Relaxed surfaces of Sc2Si2O7 (Fd-3m)

Miller indices refer to the conventional cell with roughly a = 9.2 Å. A slab's termination, or an adsorbate's site, needn't be the most stable one. Unless it was free, the lattice is the bulk crystal's, which may come from another functional.

A (110) slab (56 O, 16 Sc and 16 Si atoms), relaxed in r2SCAN:
88
Lattice="6.5665 0 0 0 9.2864 0 0 0 28.0329" pbc="T T F"
O 3.578 6.128 7.204
O 6.271 6.128 7.204
Sc 1.642 7.382 7.535
Si 4.925 7.125 7.681
O 3.637 8.405 7.788
O 6.212 8.405 7.788
O 1.642 9.01 8.841
O 1.642 3.622 8.874
O 4.925 3.811 8.912
Sc 0.007 4.914 8.924
Sc 3.277 4.914 8.924
O 4.925 0.757 9.124
O 1.642 6.254 9.117
Si 3.337 0.097 9.166
Si 6.513 0.097 9.166
O 4.925 6.586 9.255
O 0.357 1.562 9.915
O 2.926 1.562 9.915
Sc 4.925 2.468 10.357
Si 1.642 2.67 10.371
O 3.538 8.367 10.519
O 6.312 8.367 10.519
Si 4.925 7.155 10.871
O 0.322 3.668 10.985
O 2.962 3.668 10.985
Sc 1.642 6.967 10.961
O 3.609 6.026 11.161
O 6.241 6.026 11.161
O 4.925 1.302 12.184
O 1.642 1.674 12.229
Si 0.002 4.763 12.32
Si 3.281 4.763 12.32
O 4.925 4.148 12.37
O 1.642 5.419 12.375
Sc 3.294 0.109 12.529
Sc 6.556 0.109 12.529
O 4.925 7.809 12.479
O 1.642 8.227 12.529
O 0.341 3.574 13.582
O 2.942 3.574 13.582
O 3.606 5.909 13.741
O 6.243 5.909 13.741
Sc 4.925 2.547 13.776
Si 1.642 2.39 13.873
Si 4.925 7.033 14.16
O 0.323 1.266 14.292
O 2.96 1.266 14.292
Sc 1.642 7.19 14.257
O 3.624 8.217 14.451
O 6.226 8.217 14.451
O 4.925 3.584 15.504
Sc 0.01 4.753 15.504
Sc 3.273 4.753 15.504
O 1.642 3.166 15.554
Si 3.286 0.12 15.713
Si 6.564 0.12 15.713
O 4.925 0.776 15.658
O 1.642 8.791 15.663
O 1.642 5.945 15.848
O 4.925 6.317 15.804
O 0.325 1.383 16.872
O 2.958 1.383 16.872
O 3.605 8.312 17.048
O 6.245 8.312 17.048
Sc 4.925 2.324 17.072
Si 1.642 2.511 17.162
O 0.255 3.724 17.514
O 3.028 3.724 17.514
Sc 1.642 7.111 17.676
Si 4.925 7.314 17.662
O 3.641 6.205 18.118
O 6.209 6.205 18.118
O 1.642 1.943 18.777
O 4.925 1.611 18.916
Si 0.053 4.74 18.867
Si 3.23 4.74 18.867
O 1.642 5.4 18.909
Sc 3.29 0.27 19.109
Sc 6.56 0.27 19.109
O 1.642 8.454 19.121
O 4.925 4.367 19.192
O 4.925 8.265 19.159
O 0.354 3.762 20.245
O 2.929 3.762 20.245
Si 1.642 2.482 20.352
Sc 4.925 2.739 20.498
O 0.295 1.485 20.829
O 2.988 1.485 20.829

A (110) slab (56 O, 16 Sc and 16 Si atoms), relaxed in r2SCAN with the first 30 atoms held:
88
Lattice="6.5665 0 0 0 9.2864 0 0 0 26.7265" pbc="T T F"
O 0.335 3.482 12.04
O 2.948 3.482 12.04
O 3.618 5.804 12.04
O 6.231 5.804 12.04
Si 1.642 2.322 12.375
Sc 4.925 2.322 12.375
Sc 1.642 6.965 12.375
Si 4.925 6.965 12.375
O 0.335 1.161 12.71
O 2.948 1.161 12.71
O 3.618 8.126 12.71
O 6.231 8.126 12.71
Si 0 0 14.016
Si 3.283 0 14.016
O 4.925 0.687 14.016
O 1.642 3.008 14.016
O 4.925 3.482 14.016
Sc 0 4.643 14.016
Sc 3.283 4.643 14.016
O 1.642 5.804 14.016
O 4.925 6.278 14.016
O 1.642 8.6 14.016
O 0.335 1.161 15.323
O 2.948 1.161 15.323
O 3.618 8.126 15.323
O 6.231 8.126 15.323
Si 1.642 2.322 15.658
Sc 4.925 2.322 15.658
Sc 1.642 6.965 15.658
Si 4.925 6.965 15.658
O 4.925 0.215 7.001
O 1.642 9.072 7.001
O 1.642 3.192 7.444
O 4.925 3.445 7.422
O 1.642 5.841 7.422
O 4.925 6.094 7.444
Si 0 0 7.598
Si 3.283 0 7.598
Sc 0 4.643 7.618
Sc 3.283 4.643 7.618
O 0.229 1.276 8.573
O 3.055 1.276 8.573
O 3.512 8.01 8.573
O 6.338 8.01 8.573
Si 1.642 2.433 8.983
Si 4.925 6.853 8.983
Sc 4.925 2.512 9.129
Sc 1.642 6.775 9.129
O 0.318 3.492 9.468
O 2.965 3.492 9.468
O 3.602 5.795 9.468
O 6.248 5.795 9.468
O 1.642 1.604 10.633
O 4.925 7.682 10.633
O 4.925 1.157 10.686
O 4.925 3.978 10.733
O 1.642 5.309 10.733
O 1.642 8.13 10.686
Si 0 4.643 10.797
Si 3.283 4.643 10.797
Sc 0 0 10.935
Sc 3.283 0 10.935
O 0.347 3.507 15.954
O 2.936 3.507 15.954
O 3.63 5.779 15.954
O 6.219 5.779 15.954
O 1.642 1.579 17.263
O 4.925 3.928 17.27
Si 0 4.643 17.33
Si 3.283 4.643 17.33
O 1.642 5.359 17.27
O 4.925 7.707 17.263
O 4.925 1.224 17.422
O 1.642 8.062 17.422
Sc 0 0 17.847
Sc 3.283 0 17.847
O 0.384 3.496 18.559
O 2.899 3.496 18.559
O 3.667 5.791 18.559
O 6.182 5.791 18.559
Si 1.642 2.297 18.771
Si 4.925 6.99 18.771
Sc 4.925 2.529 18.898
Sc 1.642 6.757 18.898
O 0.313 1.344 19.369
O 2.97 1.344 19.369
O 3.597 7.942 19.369
O 6.253 7.942 19.369
